Relaxed structures: amorphous Zr30Hf28Si22Ti20 oxide

A learned potential made each cell by melting and quenching, and DFT then relaxed it at 0 K.

A cell of the glass, with its volume free (Hf9O66Si7Ti7Zr10), relaxed in r2SCAN+rVV10:
99
Lattice="10.5617 0 0 0 10.5617 0 0 0 10.5617" pbc="T T T"
O 0.754 8.59 0.007
O 6.134 1.823 0.077
O 7.782 4.078 0.132
O 6.373 9.62 0.116
Hf 2.832 8.626 0.161
Si 1.32 4.464 0.339
Ti 7.562 6.162 0.251
Ti 10.272 7.158 0.263
O 8.908 10.474 0.53
O 4.827 4.089 0.631
O 10.504 3.653 0.812
O 8.353 7.945 0.841
Si 7.706 9.425 0.927
Si 8.98 3.982 1.237
O 3.032 1.799 1.277
Ti 0.152 10.424 1.365
O 2.352 4.87 1.515
Hf 4.957 2.239 1.609
O 8.967 5.596 1.593
Hf 4.062 5.881 1.642
O 6.21 6.449 1.729
O 1.947 9.947 1.756
O 2.911 7.642 2.017
O 0.35 7.014 2.076
O 0.325 1.292 2.413
O 4.718 0.173 2.491
O 7.331 9.765 2.535
O 8.606 3.193 2.592
O 6.606 1.713 2.844
O 10.118 9.357 2.839
Ti 2.337 1.054 2.958
O 4.962 3.647 3.127
Si 6.14 0.18 3.216
Hf 1.48 8.402 3.295
Ti 9.767 6.295 3.357
O 1.78 2.825 3.488
Ti 6.444 6.805 3.522
O 8.239 7.369 3.627
O 4.486 6.269 3.663
Zr 10.144 2.5 3.945
Ti 6.875 3.249 3.95
O 10.281 4.704 4.166
O 1.783 10.287 4.222
O 6.931 5.152 4.311
Hf 8.584 9.459 4.303
O 3.541 1.449 4.431
O 5.878 8.247 4.404
Hf 3.465 3.469 4.496
O 9.173 0.738 4.583
O 0.103 7.33 4.551
O 2.364 5.25 4.716
O 6.612 0.009 4.767
O 2.581 7.701 4.902
Si 3.641 6.384 5.094
O 8.342 3.087 5.231
O 5.986 2.811 5.431
O 0.698 2.083 5.626
O 4.516 4.991 5.811
Zr 0.538 5.524 6.027
Zr 2.355 0.651 6.061
O 8.057 8.86 6.177
Zr 5.639 9.167 6.236
Hf 7.166 4.879 6.343
O 8.965 5.689 6.349
O 3.098 3.087 6.517
O 4.298 7.309 6.462
O 3.664 9.775 6.454
Zr 7.441 1.651 6.68
O 1.101 9.833 6.808
Hf 2.168 8.203 6.948
O 5.808 0.512 7.092
Si 3.503 4.534 7.115
O 0.294 7.236 7.14
Si 0.341 2.451 7.162
O 2.374 5.711 7.164
O 0.261 4.018 7.326
O 6.746 6.578 7.266
O 9.499 1.698 7.492
Zr 8.79 7.449 7.532
O 7.05 3.404 7.747
O 1.515 1.59 7.918
O 5.688 8.803 8.294
O 4.468 4.761 8.373
Zr 4.886 6.97 8.57
O 7.597 0.78 8.683
O 2.954 8.016 8.741
O 9.344 9.01 8.664
O 4.411 2.038 8.945
Zr 9.531 0.279 9.048
Hf 5.619 0.244 9.191
Zr 5.87 3.602 9.541
O 8.852 6.517 9.487
Zr 2.553 1.622 9.748
O 6.272 5.802 9.656
O 2.029 3.53 9.811
O 3.662 10.319 9.993
O 0.641 0.721 10.246
O 0.799 5.864 10.229
O 4.192 7.039 10.552

A cell of the glass, with its volume free (Hf10O68Si8Ti6Zr10), relaxed in r2SCAN+rVV10:
102
Lattice="10.908 0 0 0 10.908 0 0 0 10.908" pbc="T T T"
Ti 3.733 7.019 0.193
Zr 0.097 7.353 0.204
O 3.527 8.805 0.223
O 4.403 0.331 0.396
O 9.091 7.654 0.456
O 10.878 5.285 0.58
O 9.261 2.521 0.683
Zr 7.194 3.55 0.75
Zr 8.467 0.575 1.22
O 10.425 10.552 1.207
Si 3.708 10.071 1.268
Si 2.573 2.877 1.459
O 1.099 2.237 1.821
Zr 10.496 3.92 1.76
O 8.484 4.839 1.877
O 3.681 6.525 1.946
O 2.283 10.5 1.948
O 2.251 4.384 2.01
O 0.773 7.914 1.953
O 7.64 9.767 1.997
O 7.128 7.239 2.113
O 3.893 2.358 2.214
O 6.106 4.693 2.262
O 7.107 2.114 2.385
O 4.762 9.604 2.388
Si 7.355 5.695 2.689
Hf 0.675 0.415 2.762
O 9.553 1.202 2.91
Si 3.001 5.476 2.976
Si 7.435 8.597 3.087
Zr 5.21 3.147 3.497
O 10.546 4.497 3.655
Hf 1.374 8.11 3.753
O 1.799 6.064 3.903
O 4.07 4.803 3.981
O 8.752 8.396 3.984
O 3.24 8.503 4.038
Si 4.663 9.303 4.036
O 6.185 8.637 4.1
O 7.664 5.871 4.238
O 0.344 9.835 4.159
Zr 8.382 1.941 4.42
O 1.67 1.054 4.496
O 4.559 10.854 4.586
O 6.737 3.247 4.881
O 4.025 2.591 5.042
O 7.489 0.402 5.242
Zr 0.299 5.301 5.305
O 0.179 7.405 5.306
Ti 3.24 0.9 5.356
O 10.094 1.235 5.431
O 9.128 3.488 5.7
Zr 9.199 7.945 5.835
Hf 7.551 4.779 5.942
O 0.953 3.424 5.999
O 4.729 8.739 5.954
Hf 0.423 10.697 6.045
O 2.379 10.189 6.324
Hf 3.137 3.774 6.533
O 9.28 5.96 6.541
O 6.258 6.401 6.529
O 2.037 5.524 6.588
Si 5.964 7.994 6.688
O 7.406 8.737 6.67
O 9.736 9.679 6.729
Ti 10.483 2.538 6.782
Ti 7.752 10.765 6.933
O 3.009 1.763 7.011
O 0.606 1.174 7.624
O 4.721 4.344 7.64
Hf 3.496 9.112 7.616
O 8.56 1.379 7.678
O 6.186 10.853 7.739
O 7.42 4.565 7.927
O 2.22 7.78 8.047
O 5.257 7.955 8.195
O 10.041 3.556 8.321
O 2.336 3.719 8.503
Hf 1.823 5.944 8.619
Zr 5.872 5.896 8.721
Ti 9.021 5.388 8.773
Hf 2.407 1.478 8.95
O 3.558 10.659 8.85
O 10.717 6.181 8.951
O 4.535 2.087 9.1
O 7.778 6.799 9.178
Hf 8.906 2.274 9.436
O 3.84 5.767 9.433
Ti 4.112 3.765 9.537
Zr 5.566 0.363 9.69
O 0.216 9.093 9.97
O 9.402 0.378 10.082
O 8.44 4.276 10.14
O 1.105 0.71 10.222
O 5.724 4.232 10.329
O 6.904 9.865 10.312
O 7.114 1.735 10.468
Si 10.84 10.557 10.502
O 1.992 6.643 10.561
O 5.628 6.91 10.676
O 2.802 2.906 10.763
Hf 7.286 8.032 10.871

A cell of the glass, with its volume free (Hf9O66Si7Ti7Zr10), relaxed in r2SCAN+rVV10:
99
Lattice="10.7539 0 0 0 10.7539 0 0 0 10.7539" pbc="T T T"
O 3.798 1.686 0.301
Zr 4.691 3.502 0.264
O 9.38 5.607 0.324
O 9.559 8.235 0.363
Hf 2.332 6.137 0.461
O 8.359 1.705 0.677
O 0.04 10.631 0.686
Si 6.913 5.577 0.81
O 6.328 10.696 0.964
O 1.206 1.824 1.404
Si 10.37 9.198 1.357
Ti 1.318 3.625 1.512
O 2.804 10.432 1.465
O 3.171 4.333 1.559
O 5.473 5.788 1.551
Hf 4.646 0.561 1.832
O 10.116 3.395 1.751
O 0.92 8.383 1.812
Hf 9.987 1.346 1.875
O 5.575 2.69 1.891
O 0.922 5.535 2.066
O 7.736 4.98 2.155
Ti 9.698 5.181 2.251
O 3.195 6.924 2.281
Ti 2.63 8.874 2.449
O 9.407 9.848 2.515
O 4.584 9.118 2.553
Ti 5.225 7.395 2.694
O 6.962 7.749 2.749
O 9.571 6.887 3.063
Zr 6.383 3.83 3.519
Hf 3.166 5.216 3.542
O 4.215 1.047 3.704
O 1.909 3.499 3.736
O 10.058 1.491 3.849
Zr 8.413 8.51 3.864
O 10.219 4.596 4.044
O 7.285 2.284 4.125
O 2.049 9.303 4.063
O 4.445 3.773 4.185
O 4.902 6.332 4.183
Zr 0.199 6.447 4.572
Ti 3.406 2.174 4.772
O 7.747 10.177 4.778
O 1.665 1.324 4.933
Ti 0.428 2.895 4.887
O 2.073 6.15 4.851
O 10.29 8.473 5.041
O 7.038 4.967 5.238
Hf 8.557 1.237 5.277
Hf 1.154 10.195 5.626
O 7.871 7.684 5.736
O 5.431 8.515 5.702
O 9.344 3.004 5.892
Zr 5.871 6.614 6.115
O 4.393 2.17 6.284
O 9.956 6.077 6.332
O 10.274 0.428 6.435
O 1.012 3.384 6.449
Hf 8.486 4.617 6.659
Zr 6.811 9.569 6.653
O 2.702 10.491 6.74
Ti 9.697 7.923 6.823
O 7.342 0.909 6.883
O 0.644 8.447 7.217
O 4.614 5.601 7.28
O 8.769 9.371 7.411
Hf 5.739 1.939 7.728
O 5.214 10.63 7.675
O 7.295 3.304 7.802
O 7.225 5.886 7.784
O 3.527 8.295 7.78
Si 3.777 9.903 7.79
O 2.273 4.848 8.145
O 6.501 8.219 8.228
Zr 9.8 0.055 8.484
Zr 0.784 3.569 8.5
O 9.568 4.418 8.518
Si 3.847 4.83 8.453
O 4.562 3.359 8.802
Si 7.367 7.065 8.892
O 9.052 7.222 8.858
Hf 1.928 8.392 8.955
O 1.69 1.943 9.094
O 9.786 1.965 9.073
O 0.712 9.999 9.251
O 3.2 10.21 9.297
Zr 8.276 3.228 9.569
O 6.548 1.712 9.693
O 8.238 10.442 9.748
O 0.712 6.824 9.859
O 3.903 5.363 10.036
Si 9.889 6.906 10.255
Zr 1.954 0.591 10.483
O 7.067 6.796 10.476
O 1.273 4.233 10.57
O 6.732 4.255 10.614
O 2.865 7.909 10.63
Si 7.328 0.626 10.678

A cell of the glass, with its volume free (Hf9O66Si7Ti7Zr10), relaxed in r2SCAN+rVV10:
99
Lattice="10.5276 0 0 0 10.5276 0 0 0 10.5276" pbc="T T T"
O 4.456 0.362 0.149
O 7.04 0.494 0.123
Zr 4.362 2.53 0.114
O 3.755 6.238 0.074
O 0.603 3.712 0.211
Ti 6.614 4.785 0.419
Zr 1.975 5.354 0.499
Si 9.08 8.848 0.624
O 9.467 10.473 0.588
O 6.263 6.541 0.889
O 8.82 2.369 1.211
O 5.944 3.17 1.228
O 10.426 8.272 1.236
Zr 2.478 10.379 1.165
Zr 9.609 4.327 1.35
Hf 6.074 9.887 1.414
Ti 4.23 7.109 1.492
O 0.292 5.819 1.644
O 7.75 8.653 1.557
O 4.178 8.965 1.636
Si 9.742 1.108 1.71
O 0.837 1.15 1.767
O 3.315 1.613 1.969
O 2.727 4.149 2.129
O 7.682 4.706 2.197
O 2.546 6.716 2.278
O 6.048 0.923 2.676
Hf 7.284 2.536 2.748
Ti 1.759 2.638 2.82
Zr 7.048 6.905 2.78
O 0.054 3.352 2.95
O 4.958 6.12 2.953
Hf 0.534 7.366 2.966
O 1.621 9.157 3.066
O 9.067 0.991 3.188
O 8.991 6.988 3.21
O 6.171 8.791 3.469
Hf 3.325 5.287 3.824
O 5.814 3.251 3.956
O 3.604 10.341 4.033
Zr 4.551 1.553 4.094
O 1.249 1.549 4.336
O 3.068 3.196 4.309
O 1.339 5.647 4.32
O 8.273 3.109 4.508
Si 2.482 9.283 4.496
Ti 9.943 2.143 4.652
O 7.052 6.307 4.787
O 3.198 7.849 4.873
O 10.459 7.957 4.895
Si 6.556 9.429 4.946
O 8.168 9.215 5.019
Ti 8.779 7.084 5.221
O 6.112 0.469 5.274
O 9.445 5.423 5.399
Zr 6.92 4.338 5.479
Si 0.482 5.106 5.634
O 4.386 5.418 5.62
O 0.523 3.481 5.662
O 1.541 9.789 5.772
O 9.56 0.967 5.903
Ti 2.218 2.284 5.992
O 3.867 1.47 6.058
O 5.833 8.533 6.132
Hf 9.974 9.546 6.129
Hf 4.274 7.22 6.524
O 5.656 3.196 6.616
O 1.015 6.012 6.839
O 8.725 7.796 6.958
O 7.842 4.431 7.217
Hf 5.711 1.175 7.302
O 2.546 3.551 7.295
O 1.444 1.332 7.365
O 2.435 8.09 7.572
O 5.847 6.599 7.756
O 7.092 10.126 7.792
Zr 4.395 4.185 7.902
O 3.361 5.947 7.963
O 4.217 10.169 8.032
O 10.353 4.046 8.147
Si 1.873 6.618 8.052
Zr 7.061 8.108 8.139
O 10.444 9.745 8.065
Hf 1.879 10.05 8.168
O 7.386 2.002 8.272
Ti 8.688 3.526 8.521
O 4.589 2.146 8.696
Zr 1.155 2.749 8.936
O 9.751 1.895 9.149
Hf 8.376 0.444 9.199
O 1.194 6.421 9.471
O 8.515 8.677 9.635
Si 4.354 9.636 9.558
O 5.459 4.326 9.651
O 5.65 8.738 9.839
O 1.887 0.855 9.881
O 2.909 3.719 9.868
O 2.831 9.121 9.946
O 8.285 4.558 10.13

A cell of the glass, with its volume free (Hf10O68Si8Ti6Zr10), relaxed in r2SCAN+rVV10:
102
Lattice="10.7165 0 0 0 10.7165 0 0 0 10.7165" pbc="T T T"
Ti 2.879 4.626 0.017
Hf 6.253 5.472 0.176
O 2.88 6.527 0.334
O 4.633 4.176 0.503
O 4.936 1.192 0.604
O 0.94 4.986 0.798
O 9.856 7.112 0.807
O 5.298 7.161 0.993
Si 5.962 0.038 1.314
Hf 9.963 9.311 1.375
O 1.061 10.606 1.368
Hf 1.211 7.004 1.455
Zr 4.179 2.618 1.914
O 0.265 2.902 1.926
O 6.823 4.907 1.945
O 8.126 8.886 2.022
O 2.79 4.133 2.087
O 7.003 0.881 2.164
O 2.894 8.315 2.299
O 5.055 9.777 2.28
Si 1.195 4.178 2.514
O 3.031 1.083 2.616
O 9.745 0.213 2.663
Ti 4.889 7.701 2.667
O 0.278 8.192 2.87
Zr 0.844 1.139 3.05
O 0.651 5.595 3.148
Ti 3.202 9.867 3.171
Si 6.777 4.065 3.319
O 5.447 3.057 3.395
O 8.093 3.158 3.391
Si 7.769 8.662 3.544
O 4.274 6.276 3.589
Zr 8.274 1.214 3.688
O 6.514 7.634 3.695
O 1.551 3.229 3.91
O 1.683 10.362 4.288
O 8.862 7.831 4.448
O 7.561 10.03 4.389
O 10.205 1.858 4.484
O 4.186 8.957 4.451
O 6.717 5.048 4.593
Hf 0.171 7.113 4.642
O 2.145 6.997 4.833
Si 3.52 6.23 5.043
Si 2.36 3.356 5.31
O 3.309 2.035 5.381
O 3.366 4.637 5.448
Hf 7.565 6.509 5.491
O 9.555 5.839 5.725
O 7.729 1.47 5.795
O 9.768 10.495 6.045
Zr 5.178 1.91 6.249
O 5.565 10.607 6.209
O 4.459 6.74 6.302
O 6.686 8.295 6.302
Ti 4.666 8.932 6.261
Hf 9.895 1.817 6.41
O 1.153 3.573 6.415
O 0.36 8.285 6.351
Zr 1.19 10.139 6.358
Zr 7.791 10.147 6.527
O 6.247 3.541 6.789
O 3.121 9.61 6.774
O 0.99 1.287 7.157
O 1.298 6.141 7.196
O 9.049 3.453 7.317
Hf 10.535 4.956 7.33
O 7.032 6.077 7.389
O 4.015 2.941 7.603
Zr 4.955 4.915 7.758
O 8.77 0.891 8.113
O 6.064 1.309 8.233
O 8.172 8.881 8.164
Hf 0.858 7.711 8.33
Ti 6.845 7.725 8.322
Hf 7.443 2.789 8.353
O 5.276 8.881 8.423
O 0.887 9.73 8.422
Zr 2.186 2.636 8.483
O 2.793 7.636 8.694
O 0.489 3.867 8.918
O 3.158 4.7 8.926
O 10.012 6.449 8.877
O 3.055 0.848 9.077
O 5.211 6.44 9.227
O 6.365 4.167 9.276
Zr 4.957 0.008 9.394
Si 9.409 0.841 9.625
O 0.258 1.359 9.807
O 7.642 6.852 10.025
Ti 3.954 7.693 9.968
O 8.676 2.233 10.162
Zr 1.717 10.359 10.179
Si 9.165 6.324 10.299
O 9.329 10.197 10.426
O 3.596 9.479 10.477
O 2.183 2.882 10.563
O 9.009 4.745 10.606
O 6.393 10.051 10.642
Hf 10.483 3.333 10.679
O 0.949 8.431 10.667

A cell of the glass, with its volume free (Hf9O66Si7Ti7Zr10), relaxed in r2SCAN+rVV10:
99
Lattice="10.5975 0 0 0 10.5975 0 0 0 10.5975" pbc="T T T"
O 5.986 3.628 0.107
O 9.839 8.662 0.121
O 7.112 9.398 0.129
Zr 3.286 10.569 0.254
Ti 10.585 10.456 0.352
Ti 0.917 7.667 0.577
Hf 7.506 5.211 0.697
O 2.742 7.256 1.006
O 1.523 0.878 1.107
O 7.826 7.152 1.084
O 1.397 4.571 1.232
O 5.255 7.309 1.267
O 9.583 0.886 1.596
O 4.209 1.597 1.569
Si 9.215 2.602 1.559
Zr 2.269 2.765 1.718
O 9.152 4.4 1.663
Zr 5.766 2.938 1.998
Hf 6.938 8.771 2.094
O 3.608 9.753 2.11
O 7.785 2.395 2.431
O 0.152 2.749 2.393
O 0.049 6.75 2.388
O 3.912 3.878 2.466
O 6.453 4.888 2.477
O 6.186 0.105 2.579
Hf 3.736 7.799 2.66
O 0.36 9.392 2.652
Ti 0.05 4.863 2.771
O 8.42 9.625 3.207
Zr 0.567 0.697 3.27
Hf 4.292 0.565 3.447
O 2.441 1.522 3.426
O 5.558 8.265 3.473
O 7.971 7.148 3.557
O 4.196 6.054 3.714
Zr 9.716 8.118 3.708
Si 3.458 4.626 3.822
Hf 7.611 0.888 3.931
O 1.843 4.659 3.926
O 5.611 2.127 4.007
Hf 6.27 6.263 3.995
O 2.464 8.17 4.108
O 9.743 4.414 4.227
O 9.615 1.261 4.447
O 3.923 3.79 5.146
O 1.312 10.302 5.186
O 3.977 0.238 5.359
O 7.629 2.377 5.425
O 6.51 4.977 5.389
Si 1.847 8.762 5.432
O 6.772 10.335 5.403
O 0.392 7.917 5.592
Hf 9.57 3.007 5.744
O 1.121 2.393 5.764
O 5.393 7.6 5.849
O 8.623 8.534 5.835
Hf 5.863 3.222 5.88
Zr 2.043 4.228 6.251
O 3.052 6.036 6.267
Ti 6.728 8.932 6.409
O 0.129 4.798 6.517
Si 3.971 7.279 6.657
O 2.894 8.535 6.666
Ti 0.942 0.763 6.805
Si 9.927 8.466 6.814
Si 4.099 0.527 6.929
O 4.796 2.011 7.226
O 9.958 1.642 7.269
O 0.065 9.779 7.338
O 8.449 3.613 7.522
O 5.153 9.979 7.469
O 2.607 0.62 7.633
O 7.457 6.344 7.608
O 5.59 4.388 7.855
O 2.746 3.825 8.049
Zr 9.433 5.294 8.034
O 9.742 7.439 8.025
O 4.72 6.973 8.111
Si 6.046 5.914 8.218
O 7.368 9.015 8.181
O 7.397 1.242 8.772
Ti 8.945 2.142 8.853
O 0.02 3.969 9.067
Zr 4.458 3.147 9.178
Hf 6.15 10.352 9.248
O 10.155 0.793 9.576
O 4.664 1.094 9.684
Zr 8.272 7.822 9.715
Zr 1.719 4.652 9.822
O 6.238 6.273 9.822
O 0.962 6.58 9.815
O 8.806 5.813 9.876
O 3.748 5.353 9.968
O 4.399 9.054 10.019
Ti 4.364 7.073 10.331
O 2.782 2.859 10.36
O 1.608 9.326 10.529
O 8.729 2.764 10.588
